Relaxed surfaces of CsAgI2 (Cmcm)

Miller indices refer to the conventional cell with roughly a = 4.8 Å, b = 21.5 Å, c = 6.3 Å. A slab's termination, or an adsorbate's site, needn't be the most stable one. Unless it was free, the lattice is the bulk crystal's, which may come from another functional.

A (131) slab (8 Ag, 8 Cs and 16 I atoms), relaxed in r2SCAN with the first 14 atoms held:
32
Lattice="8.0763 0 0 -3.6445 12.0952 0 0 0 29.0463" pbc="T T F"
I 0.591 8.416 12.573
I 3.151 4.594 12.689
Cs 1.674 0.772 12.805
Cs -0.887 4.858 12.834
I 5.712 1.036 12.95
I 4.629 9.309 13.065
Ag 3.151 7.05 14.041
Ag -0.887 8.799 15.005
I 5.712 6.539 15.981
I 0.197 2.717 16.096
Cs 4.235 2.981 16.242
Cs 3.151 10.991 16.212
I -0.887 11.255 16.357
I 1.674 7.433 16.473
I 2.888 10.528 8.848
Ag 0.371 0.316 9.206
Cs 4.812 2.277 9.416
I 5.902 6.295 9.385
I 0.632 3.002 9.501
Cs 2.033 6.787 9.472
I -0.882 11.073 9.626
Ag -1.827 8.67 10.739
Ag 2.319 10.634 11.609
Ag -0.054 5.215 17.437
Ag 4.092 7.178 18.307
I 3.147 4.775 19.42
I 5.278 0.752 19.545
Cs 1.097 1.476 19.63
Cs 0.231 9.061 19.575
I 4.439 9.553 19.661
Ag 5.538 3.437 19.84
I -0.623 5.321 20.199

A (131) slab (8 Ag, 8 Cs and 16 I atoms), relaxed in r2SCAN with the first 10 atoms held:
32
Lattice="8.0763 0 0 -3.6445 12.0952 0 0 0 30.0394" pbc="T T F"
Ag 5.319 3.296 12.834
Ag 1.28 5.046 13.798
I -0.197 2.786 14.774
I -1.28 11.059 14.889
Cs 5.319 7.237 15.005
Cs 2.758 11.323 15.034
I 1.28 7.501 15.15
I 3.841 3.679 15.266
Ag 2.364 1.42 16.242
Ag 6.402 3.169 17.205
I 2.095 7.261 8.195
Cs 2.847 11.002 8.329
I -1.291 11.094 8.551
Ag 0.599 5.884 9.991
Ag 3.694 6.888 10.534
I 2.549 4.344 11.411
I 6.344 5.65 11.387
Cs 0.044 9.22 11.545
Cs 1.315 0.845 11.647
I 5.381 0.815 11.569
I 4.014 9.3 11.91
I 4.062 9.26 18.129
Cs 2.33 5.62 18.393
I 6.339 5.65 18.47
Cs -0.044 9.34 18.494
I 1.095 2.121 18.629
I 5.376 0.815 18.652
Ag 4.383 11.673 19.505
Ag 3.046 0.581 20.049
I 1.291 7.466 21.488
Cs 5.229 7.558 21.71
I -2.095 11.299 21.844

A (111) slab (6 Ag, 6 Cs and 12 I atoms), relaxed in r2SCAN with the first 10 atoms held:
24
Lattice="8.0763 0 0 1.4773 10.7717 0 0 0 27.4978" pbc="T T F"
Ag 8.273 4.755 11.656
Ag 4.235 6.719 12.016
Cs 8.273 9.18 12.468
I 4.235 9.477 12.522
I 2.758 4.884 13.657
I 6.796 5.887 13.841
I 5.319 1.295 14.975
Cs 1.28 1.591 15.03
Ag 5.319 4.052 15.482
Ag 1.28 6.017 15.842
I 6.834 10.411 8.668
Cs 2.996 9.769 8.838
Ag 6.729 7.773 9.24
I 5.009 5.686 9.517
I 1.16 6.635 9.841
I 0.296 2.004 11.216
Cs 4.459 2.383 11.293
Cs 5.095 8.389 16.204
I 9.257 8.768 16.281
I 8.394 4.137 17.657
I 4.545 5.086 17.981
Ag 2.825 2.999 18.258
Cs 6.557 1.003 18.66
I 2.72 0.36 18.83

A (151) slab (8 Ag, 8 Cs and 16 I atoms), relaxed in r2SCAN with the first 12 atoms held:
32
Lattice="8.0763 0 0 -0.6899 14.3814 0 0 0 27.2536" pbc="T T F"
Ag 2.068 11.872 11.436
I 0.591 9.446 11.849
I 4.629 10.197 12.539
Ag 3.151 7.77 12.952
Cs 6.106 13.716 13.128
I 2.068 13.937 13.332
I 0.197 3.075 13.922
Cs 4.235 3.296 14.125
Ag 7.19 9.242 14.302
I 5.712 6.815 14.715
I 1.674 7.566 15.404
Ag 0.197 5.14 15.817
I 6.326 8.18 8.213
Cs 2.498 8.64 8.617
I 2.851 12.424 8.763
I 7.165 12.785 9.63
Ag 4.762 14.159 9.565
Ag 6.301 10.142 10.145
Cs 1.816 1.622 10.214
I 5.687 2.321 10.474
I 2.934 5.662 11.104
Cs 7.003 5.953 11.243
Cs 3.339 11.059 16.011
I 7.407 11.349 16.149
I 5.344 0.31 16.78
Cs 1.138 1.008 17.039
Ag 4.04 6.87 17.109
I 3.176 4.227 17.624
Ag 5.579 2.853 17.689
I 7.49 4.588 18.491
Cs -0.233 8.372 18.637
I 4.015 8.832 19.04

A (001) slab (4 Ag, 4 Cs and 8 I atoms), relaxed in r2SCAN with the first 8 atoms held:
16
Lattice="4.8849 0 0 -2.4424 10.5946 0 0 0 26.0273" pbc="T T F"
I 2.442 1.495 11.406
Ag 2.442 4.299 11.406
I 0 5.807 11.406
Cs 2.442 8.798 11.406
Cs 0 1.796 14.622
I 2.442 4.787 14.622
Ag 0 6.296 14.622
I 0 9.099 14.622
I 2.442 4.864 7.958
I 0 9.153 8.317
Cs 0 1.754 8.367
Ag 0 6.353 8.402
Ag 2.442 4.242 17.626
I 2.442 1.441 17.71
Cs 2.442 8.841 17.661
I 0 5.731 18.069
